Relaxed point defects in MgCdTe2 (I-42d)

Each is one defect in a periodic cell, named by the atoms that it adds and removes. Nearby atoms may have rearranged, and its site needn't be the most stable one. Unless it was free, the lattice is the bulk crystal's, which may come from another functional.

One interstitial H atom (Cd8HMg8Te16, net moment 1 μB), relaxed in r2SCAN with the lattice free:
33
Lattice="6.5186 6.5083 0.0254 6.5186 -6.5083 -0.0254 0 19.4739 -12.9494" pbc="T T T"
Mg 6.517 19.417 -12.922
Mg 0.086 19.282 -12.8
H 7.076 11.311 -11.331
Te 8.102 14.567 -11.29
Te 4.906 17.82 -11.306
Te 11.211 17.82 -11.306
Te 8.102 21.072 -11.321
Mg 6.605 9.849 -9.837
Cd 9.83 12.995 -9.671
Mg 6.517 16.222 -9.69
Cd 3.177 13.036 -9.589
Te 4.98 8.194 -8.155
Te 8.191 11.322 -8.06
Te 1.608 11.276 -8.039
Te 4.913 14.627 -8.032
Cd 6.511 6.495 -6.477
Mg 3.31 9.69 -6.481
Mg 9.797 9.719 -6.436
Cd 6.556 12.948 -6.409
Te 4.865 4.849 -4.844
Te 1.715 8.083 -4.831
Te 8.202 8.083 -4.831
Te 4.865 11.316 -4.818
Cd 6.556 3.217 -3.253
Mg 9.797 6.446 -3.226
Mg 3.31 6.476 -3.181
Cd 6.511 9.67 -3.185
Te 8.126 -1.619 -1.648
Te 4.913 1.538 -1.63
Te 8.191 4.843 -1.602
Te 11.499 1.463 -1.533
Cd 3.177 3.129 -0.073
Cd 9.83 3.17 0.009
